Relaxed structures: Nb2CuAl3

One point defect at a time was put into Nb2CuAl3: Al vacancy; Cu-on-Al antisite. The perfect cell has 24 atoms. Its lattice was held, and the atoms relaxed.

A neutral Al vacancy in Nb2CuAl3 (R-3m), 24-atom cell, relaxed in r2SCAN:
{"group": "C2/m", "cell": {"a": 9.912, "b": 10.25, "c": 7.129, "beta": 92.76}, "sites": [["Al", "2a", 0, 0, 0], ["Al", "4f", 0.25, 0.25, 0.5], ["Al", "8j", 0.1137, 0.3764, 0.7658], ["Al", "8j", 0.1257, 0.1252, 0.748], ["Cu", "4h", 0, 0.2509, 0.5], ["Cu", "4i", 0.2471, 0.5, 0.0041], ["Nb", "4i", 0.1289, 0.5, 0.3828], ["Nb", "4i", 0.1322, 0, 0.3744], ["Nb", "8j", 0.1249, 0.2437, 0.1227]]}

A neutral Al vacancy in Nb2CuAl3 (R-3m), 24-atom cell, relaxed in PBEsol:
{"group": "C2/m", "cell": {"a": 9.858, "b": 10.218, "c": 7.099, "beta": 92.96}, "sites": [["Al", "2a", 0, 0, 0], ["Al", "4f", 0.25, 0.25, 0.5], ["Al", "8j", 0.1125, 0.3765, 0.7676], ["Al", "8j", 0.125, 0.1253, 0.7475], ["Cu", "4h", 0, 0.2519, 0.5], ["Cu", "4i", 0.2456, 0.5, 0.0066], ["Nb", "4i", 0.13, 0.5, 0.3833], ["Nb", "4i", 0.1332, 0, 0.3737], ["Nb", "8j", 0.1252, 0.2436, 0.1225]]}

A neutral Cu-on-Al antisite in Nb2CuAl3 (R-3m), 24-atom cell, relaxed in r2SCAN:
{"group": "C2/m", "cell": {"a": 9.912, "b": 10.25, "c": 7.129, "beta": 92.76}, "sites": [["Al", "2a", 0, 0, 0], ["Al", "4f", 0.25, 0.25, 0.5], ["Al", "8j", 0.1203, 0.3767, 0.7589], ["Al", "8j", 0.1241, 0.1256, 0.7483], ["Cu", "2b", 0, 0.5, 0], ["Cu", "4h", 0, 0.2522, 0.5], ["Cu", "4i", 0.2499, 0.5, 0.0046], ["Nb", "4i", 0.1281, 0, 0.3777], ["Nb", "4i", 0.1285, 0.5, 0.3805], ["Nb", "8j", 0.1235, 0.2495, 0.1214]]}

A neutral Cu-on-Al antisite in Nb2CuAl3 (R-3m), 24-atom cell, relaxed in PBEsol:
{"group": "C2/m", "cell": {"a": 9.858, "b": 10.218, "c": 7.099, "beta": 92.96}, "sites": [["Al", "2a", 0, 0, 0], ["Al", "4f", 0.25, 0.25, 0.5], ["Al", "8j", 0.1203, 0.3767, 0.7589], ["Al", "8j", 0.1239, 0.1255, 0.748], ["Cu", "2b", 0, 0.5, 0], ["Cu", "4h", 0, 0.2527, 0.5], ["Cu", "4i", 0.2498, 0.5, 0.005], ["Nb", "4i", 0.1283, 0, 0.3782], ["Nb", "4i", 0.1286, 0.5, 0.3809], ["Nb", "8j", 0.1233, 0.2497, 0.1207]]}
